Relaxed structures from a DFT study of these cases:
- an O vacancy with added 2 H near the interface of amorphous HfO2 on amorphous In3GaZn2O8
- an O vacancy near the interface of amorphous HfO2 on amorphous In3GaZn2O8

They can include metastable forms and reference structures, such as a clean host or a free molecule. Learned potentials proposed many of the starting structures, and made any amorphous part.

A periodic cell (Ga10H2Hf40In30O159Zn20), relaxed in r2SCAN:
261
Lattice="11 0 0 0 11 0 0 0 26.6804" pbc="T T T"
O 4.345 5.749 0.333
In 1.721 9.255 0.261
O 5.058 0.025 0.519
Ga 0.841 4.086 0.749
O 3.468 8.262 0.729
In 9.63 1.84 0.947
O 10.517 5.402 0.93
Zn 5.052 1.888 1.084
O 0.397 7.797 1.136
O 7.007 5.303 1.429
Zn 6.9 7.391 1.422
O 7.42 9.657 1.474
O 8.848 7.339 1.581
In 9.607 9.383 1.798
O 0.575 2.616 1.915
In 4.863 9.504 1.945
O 0.69 10.225 1.902
In 1.882 0.964 1.972
O 1.941 5.047 2.001
In 3.657 6.507 2.118
Zn 7.216 0.433 2.245
O 3.56 2.179 2.421
Zn 5.913 4.121 2.437
In 8.878 5.274 2.355
Ga 0.726 6.454 2.406
O 9.23 0.409 2.47
O 6.419 2.28 2.508
O 9.139 3.207 2.775
O 5.387 7.61 2.767
O 3.126 10.419 2.919
Zn 3.023 3.805 3.332
O 2.11 7.341 3.294
O 4.604 5.019 3.473
O 5.785 10.713 3.516
O 10.506 5.928 3.68
In 1.532 9.254 3.679
Zn 4.249 0.863 3.811
O 10.254 9.086 3.905
Zn 7.732 2.452 3.969
In 10.99 3.406 3.985
O 0.681 1.301 4.256
O 7.888 5.62 4.263
In 9.94 0.141 4.494
In 5.78 6.566 4.67
In 9.248 7.371 4.713
O 1.844 3.967 4.828
O 7.995 0.694 4.928
O 7.29 8.088 4.887
In 6.636 9.941 5.29
O 3.5 1.382 5.457
O 7.048 3.106 5.689
O 9.792 3.687 5.651
O 3.838 6.908 5.654
O 1.851 9.307 5.73
Ga 8.078 4.663 5.892
In 1.538 1.175 6.206
In 2.599 5.289 6.256
O 4.736 9.736 6.281
O 6.319 5.52 6.4
O 10.65 0.045 6.494
Ga 3.366 8.48 6.48
O 9.904 7.91 6.619
Ga 4.254 0.437 6.864
In 7.604 1.405 6.938
Zn 5.49 3.597 6.885
Zn 0.316 9.181 6.921
O 7.44 10.334 7.191
O 5.556 1.582 7.418
O 3.826 4.263 7.528
O 8.83 5.329 7.49
O 0.99 5.589 7.524
In 10.579 3.977 7.646
O 2.728 0.318 7.854
O 0.843 2.261 7.902
Ga 9.085 7.077 8.003
O 9.062 2.29 8.052
Zn 6.332 6.052 8.221
O 2.895 8.093 8.22
In 10.313 0.585 8.541
O 6.345 4.044 8.825
O 7.478 7.56 8.778
O 0.545 9.787 8.786
Zn 1.557 6.731 8.984
In 6.993 9.671 9.087
Zn 2.109 1.921 9.345
Zn 5.4 1.291 9.434
O 10.191 7.088 9.527
In 2.713 9.801 9.468
In 4.324 4.422 9.598
O 4.92 10.375 9.582
O 7.277 1.108 9.689
In 8.016 3.258 9.728
O 9.067 9.949 9.716
O 10.051 4.115 9.758
O 3.961 2.412 9.88
O 5.291 6.371 9.886
O 2.657 5.607 10.239
Ga 10.637 8.888 10.176
O 10.413 1.136 10.526
O 1.383 7.983 10.593
O 2.279 0.417 10.701
Ga 9.828 5.699 10.714
In 6.99 7.064 11.123
In 3.765 7.165 11.126
O 6.566 9.072 11.112
O 1.626 2.912 11.178
O 8.063 5.306 11.194
In 8.524 0.49 11.255
H 8.841 7.804 11.592
O 3.509 9.132 11.602
Ga 5.113 10.114 11.597
O 8.473 2.668 11.745
In 10.599 2.919 11.679
Zn 0.782 0.305 11.874
In 3.506 1.884 11.931
O 10.802 9.575 11.972
O 4.052 4.034 12.084
In 2.024 4.74 12.099
O 10.851 5.129 12.134
O 5.37 0.891 12.214
O 5.354 6.743 12.564
In 1.363 8.28 12.728
Zn 8.023 4.175 12.912
O 7.881 10.664 12.974
O 2.608 6.553 13.136
O 10.763 1.343 13.193
In 9.124 8.781 13.249
Ga 4.953 5.075 13.272
O 2.545 0.92 13.536
O 10.745 7.324 13.681
O 5.188 9.836 13.675
O 6.375 4.082 13.816
O 1.194 3.854 13.91
O 7.662 7.476 13.948
Zn 5.868 8.038 14.019
Hf 6.345 0.446 14.186
Zn 3.354 10.331 14.329
O 9.177 4.53 14.41
Hf 10.965 5.5 14.37
O 2.204 8.732 14.646
Zn 9.815 0.317 14.707
Hf 1.12 1.951 14.736
H 9.651 9.586 14.775
O 4.279 5.285 14.999
O 5.171 1.94 15.116
O 8.054 0.676 15.321
Hf 3.122 6.985 15.345
O 0.614 0.006 15.512
Zn 8.246 6.676 15.55
O 10.438 2.431 15.693
O 4.879 7.973 15.69
Hf 5.775 3.909 15.799
O 1.483 5.878 15.811
O 2.464 2.334 16.219
O 9.987 5.942 16.226
O 5.919 10.766 16.179
O 3.189 10.643 16.299
Hf 9.248 3.836 16.433
O 6.876 5.489 16.403
O 7.425 2.874 16.473
Hf 1.419 9.702 16.735
Hf 4.332 1.188 16.848
O 7.649 7.971 17.01
Hf 5.815 8.947 17.202
Hf 7.772 0.941 17.277
O 2.506 7.8 17.275
O 4.585 3.442 17.368
O 10.819 8.282 17.378
O 0.153 4.133 17.596
Hf 0.636 6.39 17.632
O 9.472 10.706 17.621
Hf 2.051 3.317 17.891
O 9.242 2.102 18.233
O 8.643 4.686 18.213
O 5.932 1.286 18.309
Hf 9.048 8.824 18.307
Hf 7.076 6.029 18.355
O 5.326 7.405 18.45
O 4.5 9.913 18.54
O 7.231 10.036 18.532
O 1.314 10.653 18.509
O 3.36 1.868 18.678
O 2.189 5.189 18.716
O 0.9 2.142 19.104
Hf 10.482 0.585 19.208
Hf 5.232 3.002 19.44
Hf 10.058 3.696 19.421
O 5.995 4.811 19.356
Hf 3.636 8.16 19.402
O 10.691 5.895 19.504
O 8.355 7.217 19.48
O 1.519 7.742 19.766
O 10.022 9.509 19.973
Hf 5.915 10.722 20.035
Hf 2.501 0.682 20.103
O 6.828 2.426 20.498
Hf 1.537 5.791 20.63
O 4.521 1.051 20.735
O 9.822 1.954 20.69
O 8.723 4.516 20.734
O 3.645 6.573 20.66
O 2.729 9.728 20.764
O 5.09 9.049 20.921
O 0.629 0.204 21.005
O 0.49 3.999 21.033
O 4.29 3.696 21.143
Hf 9.301 6.366 21.128
Hf 0.706 9.092 21.187
O 7.328 10.673 21.406
O 2.297 1.938 21.726
O 0.103 6.994 21.884
Hf 7.494 3.478 21.977
Hf 0.308 2.155 22.073
O 8.027 7.621 22.09
Hf 4.404 5.497 22.222
O 6.419 5.201 22.388
O 2.263 5.643 22.533
Hf 3.906 9.147 22.6
Hf 4.151 2.156 22.651
Hf 8.206 9.531 22.67
O 1.962 8.572 22.831
O 10.221 9.411 22.794
O 4.197 0.043 23.124
O 8.873 5.386 23.087
O 6.194 2.364 23.253
O 8.904 2.615 23.266
O 4.801 7.373 23.281
O 4.038 4.058 23.63
O 0.607 0.678 23.725
O 0.438 3.257 23.813
Hf 7.269 6.587 23.799
Hf 1.351 6.87 23.818
O 7.277 8.648 24.273
O 8.617 10.922 24.262
Hf 9.73 4.212 24.535
O 3.215 1.845 24.566
Hf 7.528 1.709 24.673
Hf 10.514 10.254 24.688
O 6.137 0.193 24.927
O 10.938 5.911 24.914
O 3.744 9.208 24.867
O 5.763 5.799 25.002
O 2.805 6.307 25.053
O 0.584 8.505 25.244
Hf 4.128 0.129 25.266
Hf 1.175 1.904 25.264
O 8.052 3.511 25.486
O 8.406 6.266 25.501
Hf 3.865 4.319 25.599
Hf 4.487 7.385 25.588
Hf 7.29 9.893 26.075
O 10.842 0.578 26.198
O 10.605 3.138 26.201
O 9.293 9.151 26.22
O 2.176 3.513 26.29
Zn 6.775 4.694 26.301
O 5.301 3.158 26.359
Hf 10.033 7.115 26.356
O 2.381 0.315 26.512
O 7.928 0.97 26.648
O 6.033 8.304 26.568

A periodic cell (Ga10H2Hf40In30O159Zn20), relaxed in r2SCAN:
261
Lattice="11 0 0 0 11 0 0 0 26.6804" pbc="T T T"
O 4.336 5.746 0.336
In 1.712 9.258 0.253
O 5.041 0.032 0.512
Ga 0.837 4.095 0.741
O 3.458 8.267 0.724
O 10.5 5.403 0.919
In 9.622 1.855 0.951
Zn 5.041 1.895 1.076
O 0.386 7.805 1.131
O 7 5.315 1.425
Zn 6.896 7.405 1.415
O 7.404 9.662 1.462
O 8.842 7.348 1.598
In 9.59 9.402 1.784
O 0.559 2.632 1.912
In 4.852 9.517 1.943
O 0.674 10.244 1.878
In 1.867 0.98 1.96
O 1.93 5.061 1.989
In 3.642 6.517 2.116
Zn 7.2 0.457 2.21
O 3.546 2.193 2.398
Zn 5.892 4.138 2.42
In 8.867 5.269 2.352
Ga 0.716 6.463 2.399
O 9.206 0.423 2.463
O 6.404 2.301 2.511
O 5.374 7.619 2.742
O 9.123 3.211 2.8
O 3.111 10.435 2.905
Zn 3.014 3.81 3.323
O 2.091 7.359 3.29
O 4.591 5.031 3.468
O 5.779 10.741 3.494
O 10.498 5.926 3.667
In 1.503 9.275 3.652
Zn 4.237 0.88 3.792
O 10.239 9.119 3.882
Zn 7.69 2.471 3.997
In 10.978 3.439 3.996
O 0.66 1.328 4.248
O 7.886 5.627 4.271
In 9.911 0.175 4.483
In 5.784 6.588 4.641
In 9.22 7.396 4.649
O 1.845 3.991 4.818
O 7.27 8.127 4.819
O 7.979 0.739 4.959
In 6.636 9.978 5.273
O 3.48 1.435 5.424
O 3.844 6.953 5.595
O 7.063 3.131 5.744
O 9.81 3.734 5.682
O 1.815 9.373 5.699
Ga 8.091 4.687 5.917
In 1.519 1.192 6.192
In 2.629 5.329 6.22
O 4.713 9.788 6.23
O 6.316 5.566 6.389
Ga 3.344 8.526 6.407
O 10.608 0.093 6.484
O 9.848 7.932 6.547
Ga 4.249 0.49 6.816
Zn 5.5 3.634 6.923
Zn 0.259 9.2 6.883
In 7.609 1.424 7.015
O 7.427 10.34 7.173
O 5.542 1.616 7.419
O 3.841 4.338 7.543
O 1.026 5.619 7.476
O 8.804 5.321 7.553
In 10.629 4.041 7.662
O 2.735 0.377 7.828
O 0.837 2.281 7.911
Ga 9.074 7.105 7.969
O 9.041 2.387 8.144
O 2.872 8.111 8.125
Zn 6.208 6.149 8.174
In 10.309 0.634 8.529
O 0.551 9.858 8.724
O 7.452 7.584 8.761
O 6.31 4.139 8.873
Zn 1.539 6.787 8.949
In 7.009 9.723 9.1
Zn 2.131 1.917 9.341
O 10.32 7.202 9.32
Zn 5.387 1.283 9.426
In 2.693 9.825 9.388
O 7.232 0.923 9.589
In 4.263 4.468 9.632
O 4.835 10.341 9.624
In 8.108 3.619 9.692
O 9.103 9.959 9.725
O 10.198 4.307 9.803
O 3.98 2.43 9.871
O 5.193 6.465 9.857
Ga 10.685 8.917 10.114
O 2.588 5.653 10.296
O 10.431 1.135 10.517
O 1.592 8.191 10.528
O 2.312 0.405 10.705
Ga 10.045 5.902 10.861
In 6.941 7.079 10.985
O 6.572 9.119 11.143
In 8.485 0.563 11.194
O 1.679 2.903 11.195
O 8.192 5.422 11.18
In 3.695 7.244 11.166
H 8.656 7.899 11.479
O 8.442 2.732 11.617
In 10.611 2.935 11.577
H 10.752 7.109 11.578
Ga 5.092 10.124 11.596
Zn 0.798 0.324 11.86
In 3.553 1.875 11.92
O 3.555 9.137 11.946
O 10.82 9.584 11.979
O 4.082 4.056 12.058
O 5.431 0.879 12.224
In 2.033 4.707 12.17
O 10.834 4.917 12.347
O 5.406 6.747 12.552
In 1.319 8.276 12.756
Zn 8.108 4.217 12.884
In 9.084 8.752 13.032
O 8.126 10.731 13.025
O 10.832 1.451 13.147
Ga 5.014 5.072 13.246
O 2.539 6.55 13.179
O 2.598 0.925 13.545
O 6.436 4.07 13.77
O 5.3 9.862 13.762
O 10.673 7.426 13.877
Zn 5.879 8.022 14.008
O 1.35 3.875 14.069
Hf 6.394 0.432 14.236
O 7.735 7.741 14.165
Zn 3.394 10.272 14.269
Hf 10.985 5.521 14.424
O 9.165 4.573 14.465
Zn 9.788 0.677 14.669
Hf 1.21 1.976 14.71
O 2.202 8.709 14.688
O 4.324 5.275 14.97
O 5.183 1.912 15.09
O 8.102 0.394 15.408
Hf 3.135 6.967 15.36
O 0.481 10.901 15.385
O 10.442 2.402 15.65
Zn 8.312 6.676 15.59
O 4.886 7.959 15.688
Hf 5.818 3.874 15.758
O 1.502 5.885 15.872
O 5.903 10.788 16.233
O 2.467 2.305 16.265
O 10.009 5.913 16.297
O 3.146 10.673 16.251
O 7.473 2.766 16.372
O 6.934 5.43 16.391
Hf 9.249 3.813 16.456
Hf 1.389 9.711 16.659
Hf 4.34 1.177 16.855
O 7.636 7.918 17.072
Hf 5.817 8.928 17.207
Hf 7.779 0.88 17.327
O 4.668 3.395 17.34
O 2.524 7.808 17.309
O 10.809 8.271 17.38
O 0.139 4.078 17.614
Hf 0.648 6.404 17.68
O 9.48 10.665 17.67
Hf 2.021 3.297 17.922
O 9.251 2.065 18.238
O 8.609 4.62 18.235
O 5.948 1.268 18.345
Hf 9.047 8.788 18.337
Hf 7.07 6.009 18.352
O 5.306 7.389 18.441
O 4.487 9.904 18.528
O 7.23 10.007 18.541
O 1.305 10.656 18.467
O 3.374 1.877 18.691
O 2.189 5.162 18.738
O 0.908 2.114 19.14
Hf 10.493 0.546 19.225
Hf 5.237 2.995 19.443
Hf 10.043 3.661 19.445
O 5.962 4.821 19.361
Hf 3.591 8.141 19.354
O 10.675 5.855 19.516
O 8.346 7.172 19.499
O 1.473 7.703 19.741
O 10.012 9.469 20.004
Hf 5.908 10.701 20.045
Hf 2.507 0.658 20.089
O 6.825 2.447 20.517
Hf 1.523 5.765 20.648
O 4.521 1.034 20.741
O 9.826 1.92 20.705
O 3.615 6.585 20.663
O 2.722 9.687 20.732
O 8.725 4.491 20.758
O 5.099 9.044 20.926
O 0.643 0.166 21.006
O 0.489 3.976 21.045
O 4.274 3.687 21.141
Hf 9.29 6.344 21.148
Hf 0.703 9.061 21.193
O 7.345 10.681 21.392
O 2.298 1.911 21.718
O 0.095 6.973 21.894
Hf 7.477 3.487 22.005
Hf 0.318 2.128 22.076
O 8.027 7.619 22.095
Hf 4.392 5.49 22.209
O 6.404 5.211 22.385
O 2.255 5.631 22.545
Hf 4.145 2.147 22.648
Hf 3.907 9.129 22.585
Hf 8.207 9.533 22.663
O 1.96 8.556 22.826
O 10.22 9.404 22.802
O 4.189 0.027 23.117
O 8.845 5.377 23.101
O 6.181 2.364 23.268
O 8.89 2.61 23.281
O 4.798 7.365 23.283
O 4.032 4.056 23.625
O 0.607 0.668 23.726
O 0.433 3.245 23.808
Hf 7.245 6.599 23.803
Hf 1.343 6.865 23.827
O 7.261 8.659 24.261
O 8.607 10.924 24.263
Hf 9.729 4.198 24.532
O 3.21 1.84 24.557
Hf 7.517 1.712 24.687
Hf 10.503 10.253 24.691
O 6.126 0.194 24.926
O 10.919 5.909 24.91
O 3.729 9.199 24.864
O 5.747 5.792 25.004
O 2.792 6.3 25.06
O 0.574 8.503 25.24
Hf 4.117 0.12 25.256
Hf 1.171 1.9 25.266
O 8.054 3.514 25.501
O 8.38 6.297 25.508
Hf 3.864 4.319 25.595
Hf 4.473 7.382 25.593
Hf 7.278 9.891 26.065
O 10.826 0.585 26.196
O 10.604 3.14 26.197
O 9.283 9.154 26.218
O 5.305 3.158 26.349
O 2.174 3.509 26.287
Zn 6.773 4.704 26.299
Hf 10.019 7.114 26.356
O 2.368 0.317 26.498
O 6.027 8.302 26.551
O 7.913 0.976 26.657

A periodic cell (Ga10H2Hf40In30O159Zn20, charge +3, net moment 1 μB), relaxed in r2SCAN:
261
Lattice="11 0 0 0 11 0 0 0 26.6804" pbc="T T T"
O 4.315 5.715 0.343
In 1.695 9.24 0.262
O 5.043 10.992 0.512
Ga 0.808 4.082 0.719
O 3.436 8.234 0.729
In 9.591 1.836 0.92
O 10.472 5.377 0.914
Zn 4.991 1.863 1.046
O 0.388 7.757 1.129
O 6.944 5.293 1.44
Zn 6.872 7.389 1.424
O 7.383 9.619 1.47
O 8.823 7.314 1.597
In 9.562 9.364 1.784
O 0.515 2.62 1.882
In 4.81 9.476 1.937
O 0.637 10.186 1.895
In 1.795 0.938 1.991
O 1.9 5.018 2.006
In 3.612 6.486 2.114
Zn 7.158 0.425 2.165
In 8.824 5.242 2.326
O 9.174 0.396 2.433
O 3.496 2.138 2.37
Zn 5.835 4.099 2.411
Ga 0.686 6.426 2.402
O 6.309 2.245 2.528
O 9.056 3.175 2.758
O 5.344 7.583 2.766
O 3.075 10.387 2.919
Zn 2.954 3.758 3.255
O 2.066 7.288 3.337
O 4.53 4.981 3.501
O 5.743 10.678 3.5
Zn 4.232 0.864 3.737
O 10.477 5.842 3.668
In 1.484 9.217 3.674
Zn 7.648 2.409 3.946
In 10.913 3.414 3.907
O 10.211 9.06 3.905
O 0.65 1.291 4.144
O 7.856 5.577 4.273
In 9.899 0.142 4.414
In 5.768 6.527 4.627
In 9.215 7.332 4.673
O 1.807 3.761 4.828
O 7.948 0.663 4.915
O 7.256 8.036 4.898
In 6.593 9.892 5.234
O 3.48 1.33 5.415
O 9.744 3.686 5.627
O 6.994 3.066 5.7
O 3.846 6.875 5.691
O 1.776 9.274 5.745
Ga 8.034 4.618 5.894
In 1.513 1.323 6.082
In 2.628 5.21 6.062
O 10.66 0.142 6.386
O 6.283 5.485 6.397
Ga 3.28 8.441 6.444
O 4.714 9.662 6.401
O 9.888 7.8 6.597
Ga 4.169 0.387 6.821
Zn 5.426 3.567 6.824
In 7.535 1.33 6.904
Zn 0.169 9.233 6.876
O 7.47 10.226 7.138
O 0.977 5.531 7.272
O 5.483 1.53 7.389
In 10.597 3.99 7.533
O 3.732 4.17 7.482
O 8.739 5.218 7.628
O 2.671 0.352 7.888
O 0.825 2.281 7.914
O 8.93 2.349 8.031
Ga 9.152 7.003 8.028
Zn 6.239 6.107 8.155
O 2.73 8.089 8.21
In 10.298 0.788 8.372
Zn 1.552 6.594 8.713
O 10.949 9.826 8.734
O 6.198 4.041 8.848
O 7.524 7.551 8.823
In 6.728 9.62 8.942
Zn 5.37 1.303 9.341
Zn 2.112 1.826 9.401
In 2.732 9.788 9.401
O 7.205 0.699 9.459
In 8.044 3.596 9.537
In 4.182 4.414 9.523
O 10.402 6.879 9.454
O 10.169 3.993 9.738
O 4.782 10.376 9.654
O 5.169 6.42 9.809
O 3.957 2.342 10.037
O 2.499 5.646 10.192
H 0.509 7.735 10.295
H 9.53 8.147 10.36
O 1.602 0.132 10.495
O 9.975 0.745 10.509
Ga 10.932 10.014 10.595
Ga 9.999 5.593 10.681
O 1.218 8.29 10.694
O 9.309 8.921 10.914
In 6.888 7.072 10.964
O 6.599 9.115 11.07
O 1.628 2.744 11.225
O 8.19 5.497 11.154
In 3.687 7.142 11.162
In 7.964 0.713 11.326
In 10.537 2.675 11.467
O 8.359 2.797 11.542
O 3.453 9.152 11.627
Ga 5.102 10.078 11.63
O 5.699 0.891 12.148
O 4.06 4.2 12.061
In 1.957 4.66 12.074
In 3.965 2.114 12.163
O 10.87 5.063 12.173
Zn 1.298 0.529 12.363
O 5.403 6.841 12.539
O 0.122 9.929 12.548
Zn 8.078 4.273 12.86
In 1.437 8.336 12.889
O 2.602 6.553 13.027
In 9.251 8.931 13.072
O 8.1 10.746 13.094
O 10.851 1.584 13.215
Ga 4.961 5.218 13.306
O 2.766 1.029 13.532
O 10.682 7.411 13.638
O 5.238 9.907 13.635
O 6.376 4.129 13.69
O 7.825 7.707 13.89
O 1.31 3.96 14.017
Zn 5.972 8.105 13.992
Hf 6.456 0.421 14.343
O 9.221 4.548 14.375
Hf 10.986 5.566 14.368
Zn 3.477 10.344 14.459
Zn 9.849 0.698 14.74
Hf 1.187 2.11 14.815
O 2.32 8.743 14.754
O 5.213 1.939 15.007
O 4.355 5.345 15.046
O 0.592 0.008 15.398
O 8.167 0.341 15.472
Zn 8.307 6.783 15.5
Hf 3.207 7.043 15.521
O 4.993 8.043 15.649
O 10.469 2.45 15.72
Hf 5.885 3.901 15.73
O 1.486 6.007 15.799
O 10.001 5.976 16.205
O 5.867 10.793 16.189
O 2.524 2.445 16.261
O 7.518 2.754 16.296
O 7.055 5.43 16.32
O 3.148 10.77 16.327
Hf 9.234 3.907 16.44
Hf 1.395 9.773 16.739
Hf 4.391 1.261 16.884
O 7.695 7.968 17
Hf 5.866 8.959 17.249
O 4.785 3.391 17.308
O 2.605 7.86 17.338
Hf 7.851 0.925 17.385
O 10.86 8.305 17.357
O 0.152 4.154 17.578
Hf 0.643 6.404 17.671
O 9.555 10.702 17.682
Hf 2.022 3.34 17.969
O 8.642 4.664 18.207
O 5.989 1.281 18.331
O 9.25 2.105 18.27
Hf 7.105 6.045 18.327
Hf 9.092 8.82 18.337
O 5.35 7.396 18.409
O 4.541 9.918 18.541
O 7.278 10.04 18.518
O 1.337 10.694 18.501
O 3.404 1.92 18.689
O 2.204 5.218 18.693
O 0.902 2.147 19.124
Hf 10.511 0.576 19.284
O 6.011 4.846 19.321
Hf 3.639 8.166 19.416
Hf 5.294 3.026 19.466
Hf 10.065 3.7 19.457
O 10.685 5.899 19.492
O 8.357 7.208 19.47
O 1.518 7.743 19.747
O 10.048 9.49 19.995
Hf 2.545 0.685 20.116
Hf 5.929 10.712 20.069
O 6.869 2.462 20.511
O 3.646 6.572 20.648
O 4.551 1.042 20.742
O 9.852 1.964 20.724
O 8.724 4.52 20.724
Hf 1.54 5.808 20.656
O 2.75 9.718 20.749
O 5.114 9.044 20.929
O 0.67 0.192 21.021
O 0.518 4.011 21.014
O 4.312 3.697 21.134
Hf 9.293 6.367 21.156
Hf 0.726 9.083 21.217
O 7.386 10.68 21.376
O 2.32 1.945 21.714
O 0.108 6.987 21.877
Hf 7.514 3.502 22.022
Hf 0.343 2.157 22.106
O 8.024 7.62 22.091
Hf 4.403 5.495 22.23
O 6.413 5.206 22.388
O 2.265 5.653 22.536
Hf 3.917 9.133 22.62
Hf 4.167 2.158 22.67
Hf 8.213 9.531 22.676
O 1.974 8.559 22.83
O 10.224 9.405 22.797
O 4.184 0.037 23.121
O 8.848 5.364 23.075
O 6.198 2.366 23.252
O 8.902 2.612 23.295
O 4.814 7.359 23.282
O 4.029 4.051 23.62
O 0.601 0.678 23.726
O 0.45 3.267 23.812
Hf 7.24 6.589 23.808
Hf 1.343 6.865 23.843
O 7.263 8.645 24.266
O 8.607 10.917 24.268
Hf 9.717 4.201 24.547
O 3.218 1.846 24.573
Hf 7.51 1.698 24.69
Hf 10.501 10.25 24.7
O 6.117 0.182 24.919
O 10.918 5.906 24.909
O 3.742 9.185 24.858
O 5.74 5.777 25.006
O 2.789 6.283 25.055
O 0.571 8.497 25.24
Hf 4.108 0.11 25.265
Hf 1.171 1.89 25.276
O 8.046 3.493 25.515
O 8.386 6.246 25.495
Hf 3.852 4.293 25.595
Hf 4.467 7.359 25.599
Hf 7.258 9.869 26.066
O 10.823 0.569 26.204
O 10.59 3.118 26.175
O 9.271 9.133 26.219
O 5.296 3.136 26.345
O 2.16 3.502 26.293
Zn 6.759 4.682 26.303
Hf 10.01 7.101 26.353
O 2.356 0.294 26.502
O 6.014 8.275 26.555
O 7.881 0.948 26.664
